Relaxed structures from a DFT study of Ru(EtCp)2 adsorbed on Al-terminated RuAl(100) precovered with 14.9 Al per nm²

They can include metastable forms and reference structures, such as a clean host or a free molecule. Learned potentials proposed many of the starting structures, and made any amorphous part.

A slab (Al96C14H18Ru55), relaxed in rev-vdW-DF2 with the first 72 atoms held:
183
Lattice="12.6974 0 0 0 12.6974 0 0 0 32.5" pbc="T T F"
Al 0 0 6
Al 4.233 0 6
Al 8.465 0 6
Al 2.116 2.116 6
Al 6.349 2.116 6
Al 10.581 2.116 6
Al 0 4.233 6
Al 4.233 4.233 6
Al 8.465 4.233 6
Al 2.116 6.349 6
Al 6.349 6.349 6
Al 10.581 6.349 6
Al 0 8.465 6
Al 4.233 8.465 6
Al 8.465 8.465 6
Al 2.116 10.581 6
Al 6.349 10.581 6
Al 10.581 10.581 6
Ru 2.116 0 7.496
Ru 6.349 0 7.496
Ru 10.581 0 7.496
Ru 0 2.116 7.496
Ru 4.233 2.116 7.496
Ru 8.465 2.116 7.496
Ru 2.116 4.233 7.496
Ru 6.349 4.233 7.496
Ru 10.581 4.233 7.496
Ru 0 6.349 7.496
Ru 4.233 6.349 7.496
Ru 8.465 6.349 7.496
Ru 2.116 8.465 7.496
Ru 6.349 8.465 7.496
Ru 10.581 8.465 7.496
Ru 0 10.581 7.496
Ru 4.233 10.581 7.496
Ru 8.465 10.581 7.496
Al 0 0 8.993
Al 4.233 0 8.993
Al 8.465 0 8.993
Al 2.116 2.116 8.993
Al 6.349 2.116 8.993
Al 10.581 2.116 8.993
Al 0 4.233 8.993
Al 4.233 4.233 8.993
Al 8.465 4.233 8.993
Al 2.116 6.349 8.993
Al 6.349 6.349 8.993
Al 10.581 6.349 8.993
Al 0 8.465 8.993
Al 4.233 8.465 8.993
Al 8.465 8.465 8.993
Al 2.116 10.581 8.993
Al 6.349 10.581 8.993
Al 10.581 10.581 8.993
Ru 2.116 0 10.489
Ru 6.349 0 10.489
Ru 10.581 0 10.489
Ru 0 2.116 10.489
Ru 4.233 2.116 10.489
Ru 8.465 2.116 10.489
Ru 2.116 4.233 10.489
Ru 6.349 4.233 10.489
Ru 10.581 4.233 10.489
Ru 0 6.349 10.489
Ru 4.233 6.349 10.489
Ru 8.465 6.349 10.489
Ru 2.116 8.465 10.489
Ru 6.349 8.465 10.489
Ru 10.581 8.465 10.489
Ru 0 10.581 10.489
Ru 4.233 10.581 10.489
Ru 8.465 10.581 10.489
Al 4.207 0.018 11.943
Al 6.331 2.141 11.942
Al 10.601 2.097 11.946
Al 0.019 4.213 11.946
Al 8.445 4.25 11.945
Al 2.135 6.329 11.945
Al 10.563 6.367 11.944
Al 4.252 8.445 11.946
Al 12.679 8.483 11.943
Al 2.099 10.601 11.944
Al 6.369 10.557 11.944
Al 8.489 12.678 11.944
Al 0.001 0.003 11.983
Al 2.117 2.115 11.983
Al 4.233 4.231 11.982
Al 6.347 6.349 11.983
Al 8.463 8.468 11.982
Al 10.578 10.582 11.981
Ru 6.35 0.002 13.411
Ru 8.465 2.118 13.441
Ru 10.58 4.234 13.439
Ru -0.001 6.351 13.441
Ru 2.114 8.464 13.438
Ru 4.231 10.58 13.441
Ru 2.112 0.006 13.572
Ru 0.008 2.11 13.567
Ru 4.23 2.121 13.566
Ru 2.123 4.226 13.562
Ru 6.341 4.237 13.567
Ru 4.239 6.338 13.563
Ru 8.457 6.354 13.555
Ru 6.354 8.46 13.571
Ru 10.577 8.471 13.558
Ru 8.472 10.576 13.58
Ru 12.691 10.589 13.551
Ru 10.585 12.691 13.566
Al 8.411 0.05 14.762
Al 6.393 2.064 14.763
Al 10.539 2.16 14.763
Al 8.506 4.195 14.764
Al 12.654 4.278 14.761
Al 10.619 6.308 14.763
Al 2.074 6.392 14.763
Al 0.042 8.429 14.765
Al 4.185 8.5 14.761
Al 2.15 10.534 14.762
Al 6.302 10.639 14.756
Al 4.29 12.656 14.755
Al 2.12 2.12 14.911
Al 4.231 4.229 14.914
Al 6.35 6.346 14.909
Al 8.47 8.452 14.903
Al 10.596 10.579 14.906
Al 12.696 12.693 14.909
Al 12.543 2.272 16.637
Al 1.956 4.395 16.648
Al 6.194 8.617 16.641
Al 4.236 10.579 16.64
Al 8.333 10.711 16.589
Al 2.272 12.541 16.633
Al 10.429 0.158 16.665
Al 4.404 1.945 16.664
Al 8.474 2.127 16.676
Al 6.505 4.079 16.666
Al 10.583 4.234 16.684
Al 8.621 6.19 16.666
Al 0 6.352 16.684
Al 4.076 6.495 16.66
Al 10.739 8.31 16.651
Al 2.119 8.463 16.69
Al 0.158 10.422 16.686
Al 6.363 12.683 16.678
Al 2.112 2.116 18.138
Al 0.014 0.018 18.174
Al 4.221 4.222 18.171
Al 6.346 6.357 18.182
Al 8.469 8.472 18.156
Al 10.562 10.575 18.175
H 8.011 12.558 19.253
H 2.925 11.189 19.372
H 6.35 10.42 19.451
C 6.954 12.592 19.52
H 4.327 9.137 19.721
C 6.076 11.454 19.654
C 6.212 1.069 19.901
H 6.589 2.09 19.9
C 4.788 11.92 20.099
C 4.883 0.651 20.246
C 3.546 11.098 20.287
H 4.072 1.305 20.562
C 3.806 9.618 20.565
H 2.86 9.078 20.716
H 2.944 11.542 21.098
H 4.43 9.489 21.462
Ru 6.309 12.406 21.6
H 5.217 2.779 22.362
H 8.972 11.738 22.646
H 6.992 9.923 23.011
C 7.957 11.956 22.969
H 7.981 1.491 23.22
C 6.91 10.997 23.16
C 7.429 0.556 23.273
C 5.338 2.854 23.452
C 5.738 11.707 23.581
C 6.048 0.413 23.652
H 6.348 3.242 23.651
H 4.62 3.595 23.831
H 4.771 11.265 23.816
H 4.081 1.16 23.949
C 5.118 1.495 24.117
H 5.228 1.604 25.212

A slab (Al96C14H18Ru55), relaxed in rev-vdW-DF2 with the first 72 atoms held:
183
Lattice="12.6974 0 0 0 12.6974 0 0 0 32.5" pbc="T T F"
Al 0 0 6
Al 4.233 0 6
Al 8.465 0 6
Al 2.116 2.116 6
Al 6.349 2.116 6
Al 10.581 2.116 6
Al 0 4.233 6
Al 4.233 4.233 6
Al 8.465 4.233 6
Al 2.116 6.349 6
Al 6.349 6.349 6
Al 10.581 6.349 6
Al 0 8.465 6
Al 4.233 8.465 6
Al 8.465 8.465 6
Al 2.116 10.581 6
Al 6.349 10.581 6
Al 10.581 10.581 6
Ru 2.116 0 7.496
Ru 6.349 0 7.496
Ru 10.581 0 7.496
Ru 0 2.116 7.496
Ru 4.233 2.116 7.496
Ru 8.465 2.116 7.496
Ru 2.116 4.233 7.496
Ru 6.349 4.233 7.496
Ru 10.581 4.233 7.496
Ru 0 6.349 7.496
Ru 4.233 6.349 7.496
Ru 8.465 6.349 7.496
Ru 2.116 8.465 7.496
Ru 6.349 8.465 7.496
Ru 10.581 8.465 7.496
Ru 0 10.581 7.496
Ru 4.233 10.581 7.496
Ru 8.465 10.581 7.496
Al 0 0 8.993
Al 4.233 0 8.993
Al 8.465 0 8.993
Al 2.116 2.116 8.993
Al 6.349 2.116 8.993
Al 10.581 2.116 8.993
Al 0 4.233 8.993
Al 4.233 4.233 8.993
Al 8.465 4.233 8.993
Al 2.116 6.349 8.993
Al 6.349 6.349 8.993
Al 10.581 6.349 8.993
Al 0 8.465 8.993
Al 4.233 8.465 8.993
Al 8.465 8.465 8.993
Al 2.116 10.581 8.993
Al 6.349 10.581 8.993
Al 10.581 10.581 8.993
Ru 2.116 0 10.489
Ru 6.349 0 10.489
Ru 10.581 0 10.489
Ru 0 2.116 10.489
Ru 4.233 2.116 10.489
Ru 8.465 2.116 10.489
Ru 2.116 4.233 10.489
Ru 6.349 4.233 10.489
Ru 10.581 4.233 10.489
Ru 0 6.349 10.489
Ru 4.233 6.349 10.489
Ru 8.465 6.349 10.489
Ru 2.116 8.465 10.489
Ru 6.349 8.465 10.489
Ru 10.581 8.465 10.489
Ru 0 10.581 10.489
Ru 4.233 10.581 10.489
Ru 8.465 10.581 10.489
Al 4.213 0.019 11.946
Al 6.328 2.136 11.946
Al 10.599 2.09 11.941
Al 0.026 4.215 11.942
Al 8.439 4.253 11.944
Al 2.134 6.329 11.945
Al 10.561 6.375 11.945
Al 4.251 8.447 11.944
Al 12.678 8.485 11.947
Al 2.097 10.6 11.946
Al 6.366 10.562 11.943
Al 8.484 12.68 11.944
Al -0.001 0.001 11.983
Al 2.115 2.116 11.982
Al 4.233 4.231 11.983
Al 6.352 6.346 11.983
Al 8.466 8.461 11.982
Al 10.584 10.581 11.983
Ru 8.463 2.114 13.44
Ru 10.584 4.233 13.406
Ru 0.003 6.35 13.443
Ru 2.118 8.465 13.439
Ru 4.234 10.58 13.441
Ru 6.347 12.694 13.438
Ru 8.472 10.574 13.549
Ru 2.109 0.007 13.563
Ru 0.004 2.115 13.567
Ru 4.222 2.123 13.564
Ru 2.12 4.225 13.566
Ru 6.344 4.237 13.574
Ru 4.238 6.341 13.554
Ru 8.46 6.355 13.584
Ru 6.354 8.46 13.558
Ru 10.575 8.469 13.57
Ru 12.69 10.59 13.568
Ru 10.587 12.693 13.57
Al 8.418 0.032 14.761
Al 6.385 2.067 14.76
Al 10.539 2.173 14.753
Al 8.526 4.183 14.756
Al 12.644 4.277 14.763
Al 10.633 6.292 14.764
Al 2.081 6.391 14.765
Al 0.045 8.426 14.764
Al 4.192 8.503 14.764
Al 2.16 10.539 14.763
Al 6.313 10.622 14.766
Al 4.274 12.655 14.764
Al 0.002 0.006 14.91
Al 2.112 2.116 14.915
Al 4.228 4.235 14.91
Al 6.334 6.355 14.902
Al 8.462 8.481 14.907
Al 10.575 10.581 14.91
Al 10.423 0.157 16.639
Al 8.461 2.115 16.638
Al 6.498 4.079 16.634
Al 8.594 6.217 16.581
Al 0.154 10.433 16.643
Al 6.345 0.001 16.689
Al 4.379 1.959 16.659
Al 12.527 2.286 16.662
Al 10.568 4.24 16.675
Al 1.96 4.392 16.669
Al 0.015 6.362 16.672
Al 4.075 6.505 16.67
Al 10.74 8.313 16.668
Al 2.117 8.469 16.688
Al 6.194 8.621 16.655
Al 4.235 10.581 16.686
Al 8.303 10.738 16.689
Al 2.275 12.537 16.651
Al 12.694 0.004 18.154
Al 2.106 2.107 18.169
Al 4.242 4.228 18.18
Al 6.362 6.346 18.161
Al 8.46 8.44 18.176
Al 10.594 10.598 18.177
H 10.62 5.855 19.101
H 8.455 4.219 19.251
H 9.191 0.809 19.518
C 10.623 4.822 19.453
H 7.129 2.236 19.588
C 9.466 3.96 19.564
C 11.748 4.115 20.009
H 0.072 4.487 20.068
C 9.878 2.717 20.162
C 9.031 1.497 20.374
C 11.287 2.826 20.434
C 7.536 1.782 20.508
H 6.975 0.853 20.688
H 11.648 7.356 20.723
H 11.902 2.048 20.881
H 11.311 9.06 21.112
H 9.399 0.958 21.263
H 7.339 2.477 21.338
H 9.207 7.746 21.318
Ru 10.227 4.393 21.548
C 11.344 8.042 21.528
C 9.982 7.646 22.098
H 12.128 8.024 22.299
H 7.753 5.719 22.373
C 8.737 5.439 22.744
C 9.919 6.255 22.659
H 9.701 8.36 22.896
C 10.989 5.509 23.265
C 9.075 4.206 23.394
H 12.019 5.841 23.365
H 8.394 3.388 23.614
C 10.472 4.25 23.715
H 11.037 3.47 24.219

A slab (Al96C14H18Ru55), relaxed in rev-vdW-DF2 with the first 72 atoms held:
183
Lattice="12.6974 0 0 0 12.6974 0 0 0 32.5" pbc="T T F"
Al 0 0 6
Al 4.233 0 6
Al 8.465 0 6
Al 2.116 2.116 6
Al 6.349 2.116 6
Al 10.581 2.116 6
Al 0 4.233 6
Al 4.233 4.233 6
Al 8.465 4.233 6
Al 2.116 6.349 6
Al 6.349 6.349 6
Al 10.581 6.349 6
Al 0 8.465 6
Al 4.233 8.465 6
Al 8.465 8.465 6
Al 2.116 10.581 6
Al 6.349 10.581 6
Al 10.581 10.581 6
Ru 2.116 0 7.496
Ru 6.349 0 7.496
Ru 10.581 0 7.496
Ru 0 2.116 7.496
Ru 4.233 2.116 7.496
Ru 8.465 2.116 7.496
Ru 2.116 4.233 7.496
Ru 6.349 4.233 7.496
Ru 10.581 4.233 7.496
Ru 0 6.349 7.496
Ru 4.233 6.349 7.496
Ru 8.465 6.349 7.496
Ru 2.116 8.465 7.496
Ru 6.349 8.465 7.496
Ru 10.581 8.465 7.496
Ru 0 10.581 7.496
Ru 4.233 10.581 7.496
Ru 8.465 10.581 7.496
Al 0 0 8.993
Al 4.233 0 8.993
Al 8.465 0 8.993
Al 2.116 2.116 8.993
Al 6.349 2.116 8.993
Al 10.581 2.116 8.993
Al 0 4.233 8.993
Al 4.233 4.233 8.993
Al 8.465 4.233 8.993
Al 2.116 6.349 8.993
Al 6.349 6.349 8.993
Al 10.581 6.349 8.993
Al 0 8.465 8.993
Al 4.233 8.465 8.993
Al 8.465 8.465 8.993
Al 2.116 10.581 8.993
Al 6.349 10.581 8.993
Al 10.581 10.581 8.993
Ru 2.116 0 10.489
Ru 6.349 0 10.489
Ru 10.581 0 10.489
Ru 0 2.116 10.489
Ru 4.233 2.116 10.489
Ru 8.465 2.116 10.489
Ru 2.116 4.233 10.489
Ru 6.349 4.233 10.489
Ru 10.581 4.233 10.489
Ru 0 6.349 10.489
Ru 4.233 6.349 10.489
Ru 8.465 6.349 10.489
Ru 2.116 8.465 10.489
Ru 6.349 8.465 10.489
Ru 10.581 8.465 10.489
Ru 0 10.581 10.489
Ru 4.233 10.581 10.489
Ru 8.465 10.581 10.489
Al 4.208 0.018 11.942
Al 6.332 2.141 11.942
Al 10.601 2.097 11.947
Al 0.019 4.213 11.946
Al 8.445 4.25 11.945
Al 2.135 6.329 11.945
Al 10.563 6.367 11.944
Al 4.252 8.445 11.946
Al 12.679 8.483 11.943
Al 2.099 10.601 11.944
Al 6.369 10.557 11.945
Al 8.49 12.678 11.944
Al 0 0.003 11.983
Al 2.117 2.115 11.983
Al 4.233 4.232 11.982
Al 6.347 6.35 11.983
Al 8.463 8.468 11.982
Al 10.578 10.582 11.981
Ru 6.35 0.003 13.411
Ru 8.466 2.118 13.442
Ru 10.581 4.234 13.439
Ru 0 6.35 13.441
Ru 2.114 8.464 13.438
Ru 4.231 10.58 13.442
Ru 2.112 0.006 13.57
Ru 0.009 2.11 13.566
Ru 4.23 2.121 13.565
Ru 2.124 4.225 13.563
Ru 6.341 4.237 13.566
Ru 4.239 6.338 13.563
Ru 8.457 6.354 13.555
Ru 6.354 8.46 13.572
Ru 10.577 8.471 13.558
Ru 8.473 10.576 13.579
Ru 12.69 10.589 13.551
Ru 10.586 12.691 13.567
Al 8.412 0.05 14.763
Al 6.393 2.065 14.764
Al 10.541 2.16 14.763
Al 8.507 4.195 14.764
Al 12.655 4.277 14.762
Al 10.62 6.308 14.764
Al 2.074 6.391 14.764
Al 0.041 8.429 14.765
Al 4.185 8.5 14.761
Al 2.149 10.535 14.761
Al 6.303 10.639 14.756
Al 4.289 12.658 14.755
Al 2.122 2.119 14.911
Al 4.232 4.228 14.915
Al 6.351 6.346 14.91
Al 8.47 8.453 14.903
Al 10.595 10.578 14.907
Al 0 12.693 14.909
Al 12.547 2.271 16.639
Al 6.194 8.618 16.64
Al 4.235 10.581 16.635
Al 8.333 10.713 16.593
Al 2.272 12.541 16.636
Al 10.432 0.158 16.663
Al 4.405 1.944 16.67
Al 8.476 2.127 16.674
Al 6.508 4.078 16.666
Al 10.584 4.233 16.684
Al 1.957 4.391 16.65
Al 8.621 6.19 16.666
Al 0 6.351 16.685
Al 4.075 6.496 16.659
Al 10.739 8.31 16.654
Al 2.117 8.462 16.688
Al 0.158 10.422 16.686
Al 6.362 12.683 16.68
Al 2.116 2.114 18.149
Al 0.015 0.016 18.177
Al 4.224 4.224 18.169
Al 6.345 6.357 18.18
Al 8.466 8.472 18.159
Al 10.563 10.576 18.176
H 8.072 12.665 19.262
H 6.397 10.533 19.395
H 2.971 11.353 19.414
H 4.344 9.265 19.564
C 7.023 12.695 19.558
C 6.136 11.559 19.651
C 6.299 1.156 20.006
H 6.684 2.173 20.05
C 4.86 12.013 20.141
C 3.616 11.19 20.303
C 4.975 0.734 20.359
C 3.868 9.691 20.464
H 2.923 9.15 20.621
H 4.179 1.382 20.722
H 3.036 11.575 21.159
H 4.532 9.489 21.318
Ru 6.424 12.402 21.636
H 8.976 11.249 22.51
C 8.039 11.642 22.899
H 6.724 9.819 22.991
H 3.358 0.238 23.072
C 7.775 0.31 23.244
H 8.477 1.136 23.168
C 6.847 10.888 23.15
H 4.117 10.53 23.506
C 6.422 0.393 23.709
C 5.836 11.778 23.655
H 5.924 1.299 24.046
C 4.465 11.378 24.118
C 3.433 12.505 24.081
H 2.44 12.135 24.374
H 3.7 0.62 24.773
H 4.543 10.992 25.151

A slab (Al96C14H18Ru55), relaxed in rev-vdW-DF2 with the first 72 atoms held:
183
Lattice="12.6974 0 0 0 12.6974 0 0 0 32.5" pbc="T T F"
Al 0 0 6
Al 4.233 0 6
Al 8.465 0 6
Al 2.116 2.116 6
Al 6.349 2.116 6
Al 10.581 2.116 6
Al 0 4.233 6
Al 4.233 4.233 6
Al 8.465 4.233 6
Al 2.116 6.349 6
Al 6.349 6.349 6
Al 10.581 6.349 6
Al 0 8.465 6
Al 4.233 8.465 6
Al 8.465 8.465 6
Al 2.116 10.581 6
Al 6.349 10.581 6
Al 10.581 10.581 6
Ru 2.116 0 7.496
Ru 6.349 0 7.496
Ru 10.581 0 7.496
Ru 0 2.116 7.496
Ru 4.233 2.116 7.496
Ru 8.465 2.116 7.496
Ru 2.116 4.233 7.496
Ru 6.349 4.233 7.496
Ru 10.581 4.233 7.496
Ru 0 6.349 7.496
Ru 4.233 6.349 7.496
Ru 8.465 6.349 7.496
Ru 2.116 8.465 7.496
Ru 6.349 8.465 7.496
Ru 10.581 8.465 7.496
Ru 0 10.581 7.496
Ru 4.233 10.581 7.496
Ru 8.465 10.581 7.496
Al 0 0 8.993
Al 4.233 0 8.993
Al 8.465 0 8.993
Al 2.116 2.116 8.993
Al 6.349 2.116 8.993
Al 10.581 2.116 8.993
Al 0 4.233 8.993
Al 4.233 4.233 8.993
Al 8.465 4.233 8.993
Al 2.116 6.349 8.993
Al 6.349 6.349 8.993
Al 10.581 6.349 8.993
Al 0 8.465 8.993
Al 4.233 8.465 8.993
Al 8.465 8.465 8.993
Al 2.116 10.581 8.993
Al 6.349 10.581 8.993
Al 10.581 10.581 8.993
Ru 2.116 0 10.489
Ru 6.349 0 10.489
Ru 10.581 0 10.489
Ru 0 2.116 10.489
Ru 4.233 2.116 10.489
Ru 8.465 2.116 10.489
Ru 2.116 4.233 10.489
Ru 6.349 4.233 10.489
Ru 10.581 4.233 10.489
Ru 0 6.349 10.489
Ru 4.233 6.349 10.489
Ru 8.465 6.349 10.489
Ru 2.116 8.465 10.489
Ru 6.349 8.465 10.489
Ru 10.581 8.465 10.489
Ru 0 10.581 10.489
Ru 4.233 10.581 10.489
Ru 8.465 10.581 10.489
Al 4.212 0.019 11.946
Al 6.324 2.137 11.945
Al 10.606 2.099 11.942
Al 0.018 4.213 11.945
Al 8.445 4.257 11.945
Al 2.135 6.331 11.944
Al 10.562 6.369 11.947
Al 4.25 8.446 11.944
Al 12.678 8.484 11.946
Al 2.097 10.6 11.946
Al 6.368 10.563 11.944
Al 8.483 12.672 11.942
Al -0.001 0 11.982
Al 2.117 2.115 11.983
Al 4.236 4.231 11.983
Al 6.35 6.345 11.982
Al 8.468 8.465 11.983
Al 10.58 10.582 11.983
Ru 8.467 2.117 13.41
Ru 10.584 4.234 13.441
Ru 0.001 6.349 13.439
Ru 2.118 8.465 13.441
Ru 4.232 10.579 13.439
Ru 6.347 12.695 13.441
Ru 2.106 0.007 13.564
Ru 0.005 2.109 13.567
Ru 4.228 2.121 13.572
Ru 2.122 4.225 13.553
Ru 6.344 4.239 13.583
Ru 4.238 6.344 13.559
Ru 8.459 6.353 13.567
Ru 6.357 8.457 13.551
Ru 10.574 8.474 13.567
Ru 8.47 10.576 13.569
Ru 12.69 10.589 13.563
Ru 10.585 12.695 13.566
Al 8.423 0.055 14.755
Al 6.407 2.067 14.757
Al 10.529 2.161 14.763
Al 8.517 4.178 14.763
Al 12.661 4.275 14.763
Al 10.625 6.309 14.764
Al 2.075 6.387 14.764
Al 0.044 8.423 14.763
Al 4.197 8.507 14.765
Al 2.158 10.539 14.764
Al 6.303 10.614 14.763
Al 4.269 12.649 14.762
Al 12.693 0 14.914
Al 2.113 2.12 14.91
Al 4.218 4.237 14.906
Al 6.346 6.362 14.906
Al 8.46 8.464 14.911
Al 10.582 10.587 14.911
Al 6.346 0 16.646
Al 4.382 1.959 16.643
Al 6.483 4.099 16.586
Al 4.079 6.51 16.649
Al 10.735 8.318 16.642
Al 8.307 10.737 16.644
Al 10.41 0.171 16.664
Al 8.451 2.125 16.678
Al 12.544 2.276 16.666
Al 10.594 4.244 16.673
Al 1.953 4.389 16.669
Al 8.622 6.196 16.668
Al 0 6.354 16.685
Al 2.118 8.466 16.686
Al 6.189 8.619 16.69
Al 0.157 10.422 16.65
Al 4.229 10.582 16.692
Al 2.263 12.543 16.659
Al 4.241 4.238 18.141
Al 2.122 2.114 18.185
Al 6.34 6.321 18.182
Al 8.481 8.478 18.182
Al 10.579 10.586 18.154
Al 12.687 12.69 18.169
H 8.497 3.755 19.189
H 6.311 2.148 19.333
C 8.487 2.717 19.523
H 7.028 11.424 19.492
C 7.32 1.87 19.633
H 4.966 0.169 19.664
C 9.613 1.978 20.032
H 10.64 2.334 20.079
C 7.724 0.607 20.195
C 9.14 0.688 20.437
C 6.878 12.078 20.376
C 5.384 12.349 20.544
H 4.829 11.407 20.662
H 9.751 12.586 20.854
H 4.685 2.682 21.174
H 7.261 11.505 21.237
H 5.194 0.281 21.426
Ru 8.138 2.24 21.618
H 5.845 4.902 21.584
H 3.548 3.945 21.701
C 4.41 3.338 22.014
C 5.582 4.229 22.419
H 8.424 5.021 22.487
H 4.08 2.699 22.847
C 6.817 3.49 22.847
C 8.148 4.035 22.856
H 5.267 4.887 23.25
C 6.901 2.172 23.42
C 9.038 3.07 23.428
H 6.069 1.489 23.571
H 10.109 3.192 23.57
C 8.266 1.913 23.775
H 8.646 1.004 24.234
